Relaxed structures from a DFT study of the aqueous cleavage of the Si-Si bond of SiH(SiH3)(OH)-SiH3 (a cluster model of silicon) by acid hydrolysis with H3O⁺; 3 further explicit waters

They can include metastable forms and fragments. Learned potentials proposed many of the starting structures.

The reactants' complex (17 H, 5 O and 3 Si atoms, charge +1, singlet), relaxed in B3LYP-D4 in a continuum of water:
25
pbc="F F F"
O -0.957 1.048 -0.148
Si -0.159 1.105 -1.63
Si 1.687 2.526 -1.342
Si 0.483 -1.069 -2.265
O -1.446 -1.557 2.477
O -2.857 -0.839 0.203
O 0.194 0.349 2.075
O 2.535 -0.564 1.501
H -0.193 0.712 1.209
H -1.08 1.665 -2.659
H 2.599 1.977 -0.305
H 1.252 3.886 -0.924
H 2.426 2.629 -2.627
H 1.088 -1.059 -3.623
H 1.485 -1.603 -1.303
H -0.692 -1.982 -2.269
H -1.719 0.413 -0.073
H -2.062 -1.393 1.723
H -1.985 -1.475 3.28
H -2.859 -1.501 -0.508
H -3.782 -0.553 0.286
H -0.433 -0.436 2.322
H 1.119 -0.033 1.859
H 2.831 -1.258 2.113
H 2.526 -0.988 0.627

The products' complex (17 H, 5 O and 3 Si atoms, charge +1, singlet), relaxed in B3LYP-D4 in a continuum of water:
25
pbc="F F F"
O -1.316 0.183 1.576
Si -1.684 -1.197 0.76
Si -0.138 -2.913 1.188
Si -1.017 2.868 -0.834
O 2.44 -0.097 -0.56
O 1.352 0.856 1.597
O -1.62 -0.982 -0.898
O 0.738 -0.783 -2.198
H -0.371 0.464 1.613
H -3.082 -1.505 1.139
H 1.22 -2.494 0.754
H -0.102 -3.207 2.645
H -0.512 -4.154 0.46
H -1.13 3.325 0.572
H -2.207 2.06 -1.196
H -0.942 4.052 -1.727
H -2.281 -0.407 -1.319
H 3.008 0.591 -0.951
H 0.209 2.054 -0.998
H 1.788 0.498 2.389
H 2.015 0.295 0.278
H -0.152 -0.84 -1.759
H 1.465 1.82 1.655
H 1.672 -0.37 -1.288
H 0.646 -0.117 -2.898

An intermediate (17 H, 5 O and 3 Si atoms, charge +1, singlet), relaxed in B3LYP-D4 in a continuum of water:
25
pbc="F F F"
O -0.39 0.276 -2.48
Si -0.71 -0.057 -0.313
Si 0.699 1.808 -0.096
Si 0.22 -2.183 -0.658
O 1.989 -0.173 -3.611
O -2.736 1.512 2.452
O 0.737 -0.881 3.107
O -1.174 -0.292 1.464
H 0.494 0.11 -2.918
H -2.108 0.175 -0.718
H -0.01 3.044 -0.524
H 1.909 1.644 -0.941
H 1.126 1.977 1.318
H -0.616 -2.945 -1.623
H 0.312 -2.953 0.61
H 1.584 -2.041 -1.229
H 2.514 -0.728 -3.011
H -1.063 -0.112 -3.062
H 2.506 0.643 -3.705
H -3.392 1.159 3.074
H -1.785 0.405 1.888
H 1.491 -0.283 2.977
H 1.086 -1.767 2.918
H -0.435 -0.521 2.125
H -2.25 2.186 2.955
